Relaxed surfaces of Sr9Ti4O17 (I4/mmm)

Miller indices refer to the conventional cell with roughly a = 3.9 Å, c = 55.6 Å. A slab's termination, or an adsorbate's site, needn't be the most stable one. Unless it was free, the lattice is the bulk crystal's, which may come from another functional.

A (001) slab (17 O, 9 Sr and 4 Ti atoms), relaxed in r2SCAN:
30
Lattice="3.8754 0 0 0 3.8754 0 0 0 40.8385" pbc="T T F"
O 0 0 7.715
Sr 1.938 1.938 7.88
Ti 0 0 9.663
O 1.938 0 9.672
O 0 1.938 9.672
Sr 1.938 1.938 11.532
O 0 0 11.678
O 1.938 1.938 14.003
Sr 0 0 14.161
O 1.938 0 15.998
O 0 1.938 15.998
Ti 1.938 1.938 15.991
Sr 0 0 17.856
O 1.938 1.938 17.98
O 0 0 20.419
Sr 1.938 1.938 20.419
O 1.938 1.938 22.859
Sr 0 0 22.982
O 1.938 0 24.841
O 0 1.938 24.841
Ti 1.938 1.938 24.848
Sr 0 0 26.677
O 1.938 1.938 26.835
O 0 0 29.16
Sr 1.938 1.938 29.306
Ti 0 0 31.176
O 1.938 0 31.166
O 0 1.938 31.166
Sr 1.938 1.938 32.958
O 0 0 33.124
